Relaxed structures from a DFT study of these cases:
- TiCl4 adsorbed on a full inhibitor layer of butanethiol (bound by BuSH → C4H9S* + ½ H2; 5.7 per nm²) on bare Ru(0001)
- the reaction [C4H9S]* + TiCl4 → Cl* + [C4H9S]TiCl3 at a full inhibitor layer of butanethiol (bound by BuSH → C4H9S* + ½ H2; 5.7 per nm²) on bare Ru(0001)
- TiCl4 adsorbed on a full inhibitor layer of butanethiol (bound by BuSH → C4H9S* + ½ H2; 5.7 per nm²), less one molecule per cell, on bare Ru(0001)
- the reaction [C4H9S]* + TiCl4 → Cl* + [C4H9S]TiCl3 at a full inhibitor layer of butanethiol (bound by BuSH → C4H9S* + ½ H2; 5.7 per nm²), less one molecule per cell, on bare Ru(0001)
- the reaction TiCl4 → TiCl4* (between the inhibitors) at a full inhibitor layer of butanethiol (bound by BuSH → C4H9S* + ½ H2; 5.7 per nm²), less one molecule per cell, on bare Ru(0001)
- the reaction TiCl4 → TiCl3* + Cl* at a full inhibitor layer of butanethiol (bound by BuSH → C4H9S* + ½ H2; 5.7 per nm²), less one molecule per cell, on bare Ru(0001)

They can include metastable forms and reference structures, such as a clean host or a free molecule. Learned potentials proposed many of the starting structures, and made any amorphous part.

A slab (C32Cl4H72Ru100S8Ti), relaxed in r2SCAN+rVV10 with the first 50 atoms held:
217
Lattice="13.485 0 0 -6.7425 11.6784 0 0 0 30" pbc="T T F"
Ru 0 1.557 6
Ru 2.697 1.557 6
Ru 5.394 1.557 6
Ru 8.091 1.557 6
Ru 10.788 1.557 6
Ru -1.349 3.893 6
Ru 1.348 3.893 6
Ru 4.045 3.893 6
Ru 6.742 3.893 6
Ru 9.439 3.893 6
Ru -2.697 6.229 6
Ru 0 6.229 6
Ru 2.697 6.229 6
Ru 5.394 6.229 6
Ru 8.091 6.229 6
Ru -4.046 8.564 6
Ru -1.349 8.564 6
Ru 1.348 8.564 6
Ru 4.045 8.564 6
Ru 6.742 8.564 6
Ru -5.394 10.9 6
Ru -2.697 10.9 6
Ru 0 10.9 6
Ru 2.697 10.9 6
Ru 5.394 10.9 6
Ru 1.348 0.779 8.126
Ru 4.045 0.779 8.126
Ru 6.742 0.779 8.126
Ru 9.439 0.779 8.126
Ru 12.136 0.779 8.126
Ru 0 3.114 8.126
Ru 2.697 3.114 8.126
Ru 5.394 3.114 8.126
Ru 8.091 3.114 8.126
Ru 10.788 3.114 8.126
Ru -1.349 5.45 8.126
Ru 1.348 5.45 8.126
Ru 4.045 5.45 8.126
Ru 6.742 5.45 8.126
Ru 9.439 5.45 8.126
Ru -2.697 7.786 8.126
Ru 0 7.786 8.126
Ru 2.697 7.786 8.126
Ru 5.394 7.786 8.126
Ru 8.091 7.786 8.126
Ru -4.046 10.121 8.126
Ru -1.349 10.121 8.126
Ru 1.348 10.121 8.126
Ru 4.045 10.121 8.126
Ru 6.742 10.121 8.126
Ru 5.407 1.562 10.248
Ru 8.102 1.561 10.236
Ru 10.801 1.563 10.24
Ru -1.354 3.895 10.234
Ru 6.745 3.887 10.236
Ru -0.004 6.218 10.233
Ru 2.693 6.219 10.242
Ru 5.388 6.241 10.215
Ru 8.088 6.224 10.219
Ru -4.041 8.568 10.23
Ru 1.343 8.557 10.241
Ru 4.047 8.577 10.24
Ru -5.384 10.909 10.247
Ru -2.7 10.907 10.23
Ru 0.012 10.908 10.246
Ru 5.392 10.905 10.223
Ru 0.019 1.57 10.273
Ru 2.679 1.579 10.273
Ru 1.352 3.879 10.271
Ru 4.04 3.89 10.26
Ru 9.429 3.882 10.269
Ru -2.691 6.231 10.253
Ru -1.352 8.557 10.252
Ru 6.738 8.563 10.257
Ru 2.717 10.87 10.258
Ru 4.069 0.775 12.283
Ru 6.754 0.775 12.304
Ru 9.449 0.779 12.273
Ru 12.145 0.768 12.285
Ru 5.407 3.1 12.32
Ru 10.834 3.102 12.31
Ru 4.06 5.432 12.292
Ru -1.324 5.453 12.295
Ru 1.325 5.497 12.312
Ru 6.769 5.466 12.264
Ru 9.458 5.465 12.307
Ru -2.682 7.748 12.32
Ru 5.431 7.743 12.317
Ru -0.005 7.821 12.32
Ru 2.673 7.757 12.295
Ru 8.098 7.792 12.29
Ru -4.037 10.109 12.296
Ru -1.335 10.112 12.298
Ru 1.347 10.11 12.315
Ru 6.746 10.128 12.269
Ru 1.409 0.785 12.404
Ru -0.024 3.113 12.427
Ru 2.69 3.172 12.434
Ru 4.058 10.125 12.46
Ru 8.139 3.101 12.553
S -4.126 8.566 14.047
S 5.411 1.403 14.051
S 7.97 4.875 14.082
S 3.936 8.393 14.055
S -0.034 9.342 14.112
S 9.483 2.034 14.16
Cl 5.504 11.029 14.2
S 3.662 4.357 14.3
S -0.072 4.664 14.254
Cl 1.833 0.237 14.746
Ti 0.759 2.294 14.711
H 2.738 6.442 15.08
H -1.864 6.026 15.163
H 8.096 0.561 15.413
H -2.165 4.289 15.368
C -1.426 5.083 15.497
H 3.022 10.043 15.522
C 2.873 5.471 15.554
H 6.548 5.992 15.59
H 7.819 9.436 15.625
H 4.335 0.063 15.672
C 5.227 0.689 15.741
C 8.515 1.537 15.668
H 7.7 2.26 15.73
H 6.331 4.244 15.695
C 7.08 5.042 15.69
H 0.581 7.653 15.682
H -1.163 7.968 15.69
C -0.178 8.438 15.73
C -4.915 8.647 15.715
C 3.452 9.061 15.734
H 1.899 5.057 15.793
H 8.059 7.69 15.843
H 6.102 0.054 15.872
Cl 12.396 1.864 15.964
H 2.656 8.391 16.066
H 5.337 9.835 16.423
H 4.33 2.458 16.528
H 4.615 6.159 16.62
H -3.344 9.814 16.601
Cl 1.878 2.783 16.724
C 5.085 1.731 16.828
C 3.739 5.529 16.801
H 8.785 5.777 16.767
C -3.929 8.917 16.831
C 4.567 9.138 16.758
H 10.098 0.714 16.86
C 9.348 1.506 16.932
C 7.997 5.025 16.892
C -0.867 5.125 16.903
H -3.218 8.084 16.902
H 5.052 8.162 16.873
H 0.92 9.878 16.894
H 6.027 2.272 16.962
H 9.921 2.434 17.022
H 8.509 4.061 16.963
H 4.114 4.529 17.034
H -0.171 5.962 17.01
C -0.025 9.324 16.95
H -0.828 10.064 16.968
H -0.293 4.216 17.093
H 2.514 7.019 17.744
H 10.791 4.43 17.787
H -2.52 6.173 17.828
H 3.702 0.59 17.993
C -1.967 5.233 17.953
C 2.949 6.047 17.997
H 3.418 10.506 17.953
H 7.926 0.384 18.111
C 4.664 1.092 18.147
H 6.714 6.268 18.085
C 4.024 9.607 18.108
H -5.28 9.995 18.102
C 8.498 1.317 18.185
H 7.755 2.121 18.245
C 7.219 5.299 18.175
H 2.108 5.368 18.173
H 0.666 7.717 18.215
C -0.074 8.522 18.249
C -4.652 9.1 18.163
H 6.42 4.557 18.278
H -1.05 8.032 18.325
H 8.151 8.256 18.321
H 5.389 0.319 18.43
H 3.346 8.851 18.516
H 5.755 10.736 18.751
H 3.784 2.867 19.003
H 4.618 6.872 19.117
C 5.135 9.908 19.103
H 5.787 9.04 19.238
H -2.992 10.036 19.196
C 4.529 2.113 19.267
H 8.88 6.056 19.346
C 3.787 6.178 19.262
C -3.695 9.212 19.342
H 10.077 0.509 19.44
C -1.415 5.133 19.369
C 8.103 5.29 19.414
H 1.165 9.841 19.445
C 9.344 1.318 19.451
H 9.902 2.254 19.543
H 5.48 2.622 19.453
H -0.909 4.175 19.512
H 8.603 4.325 19.532
H -3.111 8.296 19.464
C 0.172 9.384 19.48
H 4.21 5.213 19.55
H -0.685 5.923 19.565
H -0.561 10.191 19.552
H -2.207 5.213 20.116
H 3.19 6.544 20.1
H 4.735 10.177 20.083
H 4.215 1.645 20.202
H 8.728 1.203 20.345
H 7.522 5.48 20.318
H -4.231 9.392 20.275
H 0.107 8.795 20.396

A slab (C32Cl4H72Ru100S8Ti), relaxed in r2SCAN+rVV10 with the first 50 atoms held:
217
Lattice="13.485 0 0 -6.7425 11.6784 0 0 0 30" pbc="T T F"
Ru 0 1.557 6
Ru 2.697 1.557 6
Ru 5.394 1.557 6
Ru 8.091 1.557 6
Ru 10.788 1.557 6
Ru -1.349 3.893 6
Ru 1.348 3.893 6
Ru 4.045 3.893 6
Ru 6.742 3.893 6
Ru 9.439 3.893 6
Ru -2.697 6.229 6
Ru 0 6.229 6
Ru 2.697 6.229 6
Ru 5.394 6.229 6
Ru 8.091 6.229 6
Ru -4.046 8.564 6
Ru -1.349 8.564 6
Ru 1.348 8.564 6
Ru 4.045 8.564 6
Ru 6.742 8.564 6
Ru -5.394 10.9 6
Ru -2.697 10.9 6
Ru 0 10.9 6
Ru 2.697 10.9 6
Ru 5.394 10.9 6
Ru 1.348 0.779 8.126
Ru 4.045 0.779 8.126
Ru 6.742 0.779 8.126
Ru 9.439 0.779 8.126
Ru 12.136 0.779 8.126
Ru 0 3.114 8.126
Ru 2.697 3.114 8.126
Ru 5.394 3.114 8.126
Ru 8.091 3.114 8.126
Ru 10.788 3.114 8.126
Ru -1.349 5.45 8.126
Ru 1.348 5.45 8.126
Ru 4.045 5.45 8.126
Ru 6.742 5.45 8.126
Ru 9.439 5.45 8.126
Ru -2.697 7.786 8.126
Ru 0 7.786 8.126
Ru 2.697 7.786 8.126
Ru 5.394 7.786 8.126
Ru 8.091 7.786 8.126
Ru -4.046 10.121 8.126
Ru -1.349 10.121 8.126
Ru 1.348 10.121 8.126
Ru 4.045 10.121 8.126
Ru 6.742 10.121 8.126
Ru 8.098 1.546 10.234
Ru 5.389 1.559 10.238
Ru 10.802 1.56 10.236
Ru -1.352 3.896 10.233
Ru 4.033 3.893 10.25
Ru 6.74 3.898 10.24
Ru 9.445 3.903 10.249
Ru -0.007 6.22 10.233
Ru 2.693 6.219 10.238
Ru 5.395 6.233 10.225
Ru 8.091 6.227 10.247
Ru -4.043 8.565 10.231
Ru -1.352 8.552 10.247
Ru 1.343 8.556 10.241
Ru 4.052 8.575 10.238
Ru -5.39 10.909 10.238
Ru -2.7 10.908 10.228
Ru 0.014 10.903 10.239
Ru 5.39 10.9 10.226
Ru 0.014 1.571 10.264
Ru 2.685 1.584 10.284
Ru 1.359 3.88 10.276
Ru -2.702 6.22 10.255
Ru 6.742 8.563 10.269
Ru 2.721 10.865 10.254
Ru 4.066 0.776 12.299
Ru 6.767 0.763 12.296
Ru 9.448 0.778 12.27
Ru 12.145 0.769 12.28
Ru 5.412 3.095 12.303
Ru 8.117 3.069 12.307
Ru 10.812 3.089 12.319
Ru 4.057 5.427 12.298
Ru 6.771 5.443 12.302
Ru -1.353 5.452 12.287
Ru 1.307 5.497 12.316
Ru -2.678 7.744 12.318
Ru 5.429 7.743 12.318
Ru -0.008 7.811 12.322
Ru 2.672 7.753 12.292
Ru 8.098 7.8 12.32
Ru -4.035 10.118 12.283
Ru -1.339 10.112 12.291
Ru 1.345 10.11 12.313
Ru 6.743 10.135 12.278
Ru 1.393 0.791 12.392
Ru -0.02 3.114 12.397
Ru 9.39 5.462 12.36
Ru 2.684 3.17 12.491
Ru 4.061 10.117 12.462
S 5.437 1.502 14.012
S 3.955 8.373 14.039
S -4.011 8.611 14.025
S 9.485 2.2 14.059
S 0.002 9.34 14.074
S 0.061 4.642 14.218
Cl 5.454 11.072 14.22
S 3.708 4.381 14.334
S 7.921 5.083 14.295
Cl 1.818 0.212 14.712
Ti 0.928 2.338 14.711
H -1.617 6.209 15.007
H 2.754 6.454 15.119
H 7.322 7.284 15.186
H -2.072 4.522 15.321
C -1.264 5.252 15.404
H 6.16 6.016 15.546
C 7.225 6.257 15.537
H 3.2 10.045 15.546
C 2.881 5.478 15.585
C 3.584 9.042 15.735
H 10.103 0.721 15.796
H 8.343 1.002 15.76
C 5.185 1.435 15.826
C 9.324 1.487 15.753
H 1.901 5.059 15.781
H 0.836 7.929 15.794
C 0.052 8.69 15.801
C -4.352 8.922 15.807
H -5.335 9.402 15.794
H -0.907 8.184 15.938
H 4.103 1.492 15.966
Cl -0.933 1.928 15.965
H -2.937 10.553 15.959
H 5.534 0.441 16.111
H 2.772 8.417 16.108
H 5.568 3.502 16.22
H -4.445 7.937 16.252
H 5.614 9.543 16.254
H 6.972 2.477 16.413
C 5.898 2.529 16.594
C -3.347 9.752 16.58
H 1.222 10.292 16.632
Cl 2.068 2.725 16.741
H 10.464 3.014 16.703
C 4.748 9.05 16.703
H 8.737 3.283 16.784
C -0.713 5.36 16.811
H 0.122 6.066 16.834
H 4.589 6.11 16.755
H 8.964 6.087 16.79
C 0.285 9.765 16.843
H -0.514 10.508 16.779
C 9.507 2.512 16.852
C 3.669 5.532 16.883
C 7.875 5.994 16.885
H 5.051 8.027 16.933
H -2.511 9.118 16.889
H -0.314 4.389 17.121
H 3.961 4.521 17.171
H 7.697 4.953 17.163
H -2.15 6.808 17.522
H -4.76 11.089 17.487
H -2.639 5.141 17.748
H 2.431 7.1 17.678
H 7.37 7.939 17.67
H 3.951 10.767 17.696
C -1.777 5.814 17.806
C -4.036 10.336 17.816
C 2.817 6.127 18
C 7.369 6.897 18.004
C 4.351 9.787 17.98
C 5.6 2.398 18.087
H 1.944 5.481 18.14
H 10.146 0.976 18.207
C 9.499 1.859 18.231
H 4.514 2.402 18.231
H 6.324 6.653 18.215
H 4.283 0.042 18.319
H 1.053 8.391 18.317
C 0.316 9.199 18.26
H -4.609 9.545 18.314
H 5.953 1.42 18.435
H 8.491 1.497 18.465
H -0.652 8.737 18.483
H 3.531 9.25 18.471
H 6.32 10.533 18.473
H 5.899 4.476 18.622
C -3.061 10.952 18.804
C 6.235 3.487 18.938
H 7.323 3.464 18.859
C 5.508 9.98 18.95
H 11.056 3.035 19.148
H 9.238 7.032 19.091
H 1.624 10.698 19.116
C -1.243 5.844 19.232
H 4.411 6.951 19.229
H -2.384 10.197 19.212
C 10.004 2.797 19.319
H 9.452 3.741 19.326
C 3.549 6.287 19.325
H -0.396 6.528 19.32
C 8.193 6.766 19.277
H 5.906 9.021 19.289
C 0.642 10.259 19.303
H -0.093 11.068 19.282
H -0.895 4.853 19.532
H -3.583 11.423 19.639
H 3.908 5.323 19.69
H 8.176 5.739 19.652
H 5.194 10.542 19.832
H -2.009 6.159 19.945
H 5.977 3.367 19.992
H 2.893 6.709 20.09
H 7.818 7.416 20.07
H 9.915 2.351 20.311
H 0.646 9.84 20.311

A slab (C32H72Ru100S8), relaxed in r2SCAN+rVV10 with the first 50 atoms held:
212
Lattice="13.485 0 0 -6.7425 11.6784 0 0 0 27.5" pbc="T T F"
Ru 0 1.557 6
Ru 2.697 1.557 6
Ru 5.394 1.557 6
Ru 8.091 1.557 6
Ru 10.788 1.557 6
Ru -1.349 3.893 6
Ru 1.348 3.893 6
Ru 4.045 3.893 6
Ru 6.742 3.893 6
Ru 9.439 3.893 6
Ru -2.697 6.229 6
Ru 0 6.229 6
Ru 2.697 6.229 6
Ru 5.394 6.229 6
Ru 8.091 6.229 6
Ru -4.046 8.564 6
Ru -1.349 8.564 6
Ru 1.348 8.564 6
Ru 4.045 8.564 6
Ru 6.742 8.564 6
Ru -5.394 10.9 6
Ru -2.697 10.9 6
Ru 0 10.9 6
Ru 2.697 10.9 6
Ru 5.394 10.9 6
Ru 1.348 0.779 8.126
Ru 4.045 0.779 8.126
Ru 6.742 0.779 8.126
Ru 9.439 0.779 8.126
Ru 12.136 0.779 8.126
Ru 0 3.114 8.126
Ru 2.697 3.114 8.126
Ru 5.394 3.114 8.126
Ru 8.091 3.114 8.126
Ru 10.788 3.114 8.126
Ru -1.349 5.45 8.126
Ru 1.348 5.45 8.126
Ru 4.045 5.45 8.126
Ru 6.742 5.45 8.126
Ru 9.439 5.45 8.126
Ru -2.697 7.786 8.126
Ru 0 7.786 8.126
Ru 2.697 7.786 8.126
Ru 5.394 7.786 8.126
Ru 8.091 7.786 8.126
Ru -4.046 10.121 8.126
Ru -1.349 10.121 8.126
Ru 1.348 10.121 8.126
Ru 4.045 10.121 8.126
Ru 6.742 10.121 8.126
Ru 5.384 1.56 10.236
Ru 10.787 1.559 10.231
Ru -1.354 3.883 10.23
Ru 4.042 3.894 10.247
Ru 6.73 3.904 10.246
Ru 9.455 3.89 10.249
Ru -2.689 6.233 10.245
Ru -0.005 6.23 10.228
Ru 5.395 6.233 10.234
Ru 8.084 6.231 10.24
Ru -4.047 8.57 10.232
Ru 4.053 8.562 10.236
Ru -5.393 10.912 10.25
Ru -2.704 10.902 10.249
Ru 0.004 10.903 10.243
Ru 2.706 10.907 10.227
Ru 0.007 1.554 10.268
Ru 2.682 1.559 10.253
Ru 8.101 1.552 10.25
Ru 1.353 3.898 10.265
Ru 2.686 6.235 10.279
Ru -1.332 8.55 10.285
Ru 1.346 8.553 10.268
Ru 6.739 8.561 10.252
Ru 5.397 10.905 10.256
Ru 1.343 0.783 12.309
Ru 4.02 0.766 12.314
Ru 6.772 0.779 12.303
Ru 9.436 0.755 12.318
Ru 0.02 3.09 12.285
Ru 5.393 3.102 12.311
Ru 8.072 3.125 12.29
Ru 10.812 3.132 12.32
Ru -1.374 5.425 12.286
Ru 1.353 5.441 12.313
Ru 4.044 5.429 12.318
Ru 6.78 5.445 12.309
Ru 9.428 5.445 12.311
Ru -2.723 7.778 12.314
Ru 2.718 7.778 12.338
Ru 5.424 7.771 12.334
Ru 8.075 7.799 12.312
Ru -1.359 10.137 12.307
Ru 1.345 10.139 12.297
Ru 4.053 10.092 12.299
Ru -4.067 10.168 12.338
Ru 6.75 10.16 12.281
Ru 12.183 0.749 12.357
Ru 2.651 3.138 12.363
Ru -0.009 7.8 12.55
S 5.383 1.491 14.005
S 10.758 1.574 14.002
S -4.102 8.605 14.018
S 8.148 4.684 14.126
S -0.277 6.087 14.139
S 4.151 8.6 14.076
S 0.094 9.527 14.094
S 3.506 4.283 14.279
H 7.307 6.547 15.347
H 2.397 6.141 15.394
H 5.394 10.128 15.409
H -2.247 5.804 15.468
H -1.705 7.483 15.466
H 6.341 5.1 15.644
C 7.362 5.486 15.601
C -1.377 6.449 15.606
H 1.617 8.568 15.637
H 1.585 4.595 15.711
C 2.556 5.091 15.651
C 4.536 9.493 15.652
C 4.946 1.348 15.782
C 10.34 1.601 15.792
H 3.927 1.742 15.846
H 9.279 1.872 15.821
C -4.462 8.639 15.823
C 0.696 9.142 15.786
H 3.671 10.139 15.82
H 7.945 8.815 15.897
H 4.921 0.273 15.982
H 10.455 0.57 16.136
H -4.241 7.631 16.181
H -0.053 8.499 16.241
H -3.915 10.677 16.204
H 1.632 11.044 16.154
H 10.98 3.582 16.292
H -1.235 2.369 16.412
H 5.866 3.156 16.449
H -2.601 9.531 16.41
H 6.928 1.756 16.508
C 11.187 2.554 16.608
H 5.608 7.9 16.623
C -3.674 9.679 16.588
C 0.915 10.372 16.64
C 5.9 2.09 16.693
H 9.196 5.5 16.727
H -0.022 10.933 16.728
H 4.32 5.437 16.827
C 4.796 8.601 16.846
C 3.354 4.928 16.934
C 8.143 5.227 16.876
C -0.672 6.223 16.931
H 0.356 6.591 16.874
H 3.582 3.866 17.081
H 8.136 4.154 17.104
H -0.593 5.15 17.13
H 3.909 7.988 17.05
H 7.588 7.083 17.806
H -1.489 7.99 17.835
H 2.302 9.343 17.918
H 6.112 9.931 17.904
C 1.404 9.962 18.028
C 10.887 2.375 18.095
C 7.568 6.014 18.05
H -2.417 6.547 18.147
H 2.433 6.527 18.052
C -1.391 6.925 18.079
C 5.142 9.449 18.071
C -3.974 9.588 18.083
C 5.537 1.872 18.159
C 2.636 5.455 18.172
H 6.509 5.757 18.166
H -5.036 9.803 18.249
H 4.415 10.267 18.154
H 4.482 2.127 18.31
H 9.805 2.463 18.253
H 1.657 4.972 18.256
H 5.622 0.807 18.39
H 11.157 1.355 18.39
H -3.817 8.558 18.42
H 9.147 0.153 18.462
H 0.65 9.317 18.493
H -3.292 11.572 18.615
H -0.798 3.325 18.839
H -2.202 4.392 18.752
H -2.057 10.323 18.767
H 6.255 3.752 18.944
C -3.121 10.535 18.911
C 1.701 11.144 18.937
H 7.458 2.462 18.967
C -1.88 3.375 18.984
C 6.397 2.684 19.112
H 7.536 0.029 19.161
H 9.349 6.109 19.286
H 5.877 7.839 19.328
C 3.435 5.22 19.447
H 4.415 5.7 19.391
C 8.31 5.777 19.358
C -0.684 6.78 19.42
H 0.329 7.186 19.369
C 5.159 8.66 19.372
H 3.602 4.152 19.61
H 8.325 4.717 19.62
H 4.175 8.227 19.573
H -0.6 5.733 19.716
H 2.136 10.821 19.885
H 11.399 3.195 20.041
H -3.336 10.448 19.978
H 6.153 2.475 20.156
H 7.849 6.321 20.186
H -1.218 7.311 20.211
H 5.426 9.293 20.22
H 2.922 5.616 20.326

A slab (C28ClH63Ru100S7), relaxed in r2SCAN+rVV10 with the first 50 atoms held:
199
Lattice="13.485 0 0 -6.7425 11.6784 0 0 0 30" pbc="T T F"
Ru 0 1.557 6
Ru 2.697 1.557 6
Ru 5.394 1.557 6
Ru 8.091 1.557 6
Ru 10.788 1.557 6
Ru -1.349 3.893 6
Ru 1.348 3.893 6
Ru 4.045 3.893 6
Ru 6.742 3.893 6
Ru 9.439 3.893 6
Ru -2.697 6.229 6
Ru 0 6.229 6
Ru 2.697 6.229 6
Ru 5.394 6.229 6
Ru 8.091 6.229 6
Ru -4.046 8.564 6
Ru -1.349 8.564 6
Ru 1.348 8.564 6
Ru 4.045 8.564 6
Ru 6.742 8.564 6
Ru -5.394 10.9 6
Ru -2.697 10.9 6
Ru 0 10.9 6
Ru 2.697 10.9 6
Ru 5.394 10.9 6
Ru 1.348 0.779 8.126
Ru 4.045 0.779 8.126
Ru 6.742 0.779 8.126
Ru 9.439 0.779 8.126
Ru 12.136 0.779 8.126
Ru 0 3.114 8.126
Ru 2.697 3.114 8.126
Ru 5.394 3.114 8.126
Ru 8.091 3.114 8.126
Ru 10.788 3.114 8.126
Ru -1.349 5.45 8.126
Ru 1.348 5.45 8.126
Ru 4.045 5.45 8.126
Ru 6.742 5.45 8.126
Ru 9.439 5.45 8.126
Ru -2.697 7.786 8.126
Ru 0 7.786 8.126
Ru 2.697 7.786 8.126
Ru 5.394 7.786 8.126
Ru 8.091 7.786 8.126
Ru -4.046 10.121 8.126
Ru -1.349 10.121 8.126
Ru 1.348 10.121 8.126
Ru 4.045 10.121 8.126
Ru 6.742 10.121 8.126
Ru 8.107 1.55 10.24
Ru 2.681 1.556 10.239
Ru 5.389 1.564 10.229
Ru -1.355 3.888 10.239
Ru -2.692 6.232 10.243
Ru -0.003 6.231 10.239
Ru 5.391 6.233 10.239
Ru 8.086 6.231 10.235
Ru -4.053 8.569 10.233
Ru 4.045 8.569 10.234
Ru 6.739 8.562 10.246
Ru -5.4 10.913 10.248
Ru -2.702 10.904 10.246
Ru 0.001 10.907 10.241
Ru 2.718 10.913 10.232
Ru 0.008 1.554 10.252
Ru 10.783 1.559 10.254
Ru 1.348 3.898 10.267
Ru 4.043 3.892 10.252
Ru 6.732 3.894 10.25
Ru 9.448 3.89 10.253
Ru 2.681 6.238 10.275
Ru -1.333 8.553 10.285
Ru 1.345 8.558 10.255
Ru 5.39 10.895 10.262
Ru 1.365 0.765 12.293
Ru 4.016 0.765 12.315
Ru 6.79 0.789 12.306
Ru 9.434 0.763 12.288
Ru 12.148 0.776 12.309
Ru -0.005 3.082 12.292
Ru 2.66 3.129 12.338
Ru 5.392 3.1 12.311
Ru 8.132 3.109 12.323
Ru 10.817 3.097 12.311
Ru -1.374 5.449 12.297
Ru 1.355 5.449 12.313
Ru 4.026 5.428 12.327
Ru 9.426 5.423 12.306
Ru 6.741 5.477 12.321
Ru -2.732 7.777 12.31
Ru 2.71 7.773 12.339
Ru 5.407 7.777 12.313
Ru 8.066 7.799 12.314
Ru -1.351 10.145 12.309
Ru -4.071 10.167 12.327
Ru 1.343 10.152 12.285
Ru 4.045 10.167 12.345
Ru 6.749 10.156 12.279
Ru -0.008 7.784 12.559
S 5.396 1.501 13.995
S -4.136 8.629 14.019
S 4.106 8.568 14.021
S 8.099 4.67 14.052
S 0.103 9.537 14.065
S -0.449 6.204 14.23
Cl -1.266 2.285 14.282
S 3.359 4.256 14.27
H 1.243 4.547 15.439
H -1.673 7.939 15.384
H 10.566 4.121 15.45
H -2.49 6.378 15.485
C 2.263 4.873 15.636
H 2.283 5.967 15.612
H 4.761 6.274 15.56
C -1.526 6.878 15.593
H 6.272 7.137 15.588
H 0.917 11.636 15.617
H 2.451 10.811 15.651
C 5.109 1.397 15.806
C 8.569 4.776 15.833
C 4.542 8.387 15.809
H 1.402 8.633 15.843
C -4.61 8.907 15.778
H 7.793 9.061 15.75
C 0.749 9.507 15.794
H -4.088 10.982 15.813
H 4.053 1.652 15.928
H 9.467 2.832 15.868
H 8.806 5.828 16.013
H 5.25 0.343 16.065
C 9.741 3.863 16.123
C 5.287 7.09 16.066
H 5.123 9.281 16.052
C 1.455 10.818 16.109
H 5.845 3.345 16.261
H -4.397 7.974 16.307
H 7.059 2.078 16.403
H 7.68 4.512 16.41
H 3.598 8.422 16.36
H -0.112 9.348 16.449
H -2.81 9.913 16.37
C -3.893 10.081 16.408
C 6.008 2.317 16.605
H 2.697 3.226 16.936
C 2.79 4.318 16.949
C -0.899 6.633 16.949
H 0.148 6.956 16.939
H 3.861 4.533 17.037
H -1.264 3.22 17.181
H -0.876 5.557 17.152
C 10.212 3.941 17.572
C 5.413 6.775 17.557
C 1.535 11.092 17.611
H 11.095 1.961 17.656
H 5.816 5.761 17.657
H 8.693 0.416 17.76
C 11.38 3 17.842
H 10.503 4.971 17.801
H 7.311 7.75 17.93
H -1.59 8.437 17.904
C -4.346 10.278 17.852
H -5.424 10.475 17.864
H 2.999 0.675 18.02
H 4.412 6.748 18.004
H -2.699 7.094 18.05
H 3.402 10.079 18.047
H 0.516 11.12 18.017
C 5.716 2.204 18.1
H 1.003 4.61 18.118
C -1.634 7.354 18.076
H 9.382 3.708 18.245
C 2.065 4.869 18.172
H 2.111 5.966 18.155
H 4.689 2.529 18.288
C 6.296 7.743 18.333
H 5.916 8.767 18.283
H 1.975 9.064 18.27
H 5.758 1.151 18.393
H -4.2 9.345 18.408
C 2.365 10.079 18.391
C -3.605 11.407 18.549
H -2.531 11.203 18.577
H 6.701 4.052 18.692
H 7.695 2.607 18.873
H -1.759 3.077 18.876
C 6.679 2.995 18.971
C -1.052 7.022 19.443
H 6.357 7.467 19.388
H 2.589 3.26 19.528
C 2.657 4.35 19.476
H 0.006 7.291 19.49
H 2.366 10.305 19.459
H 3.714 4.619 19.558
H -1.128 5.951 19.646
H -3.946 11.543 19.577
H 6.401 2.937 20.025
H -1.569 7.554 20.244
H 2.139 4.758 20.345
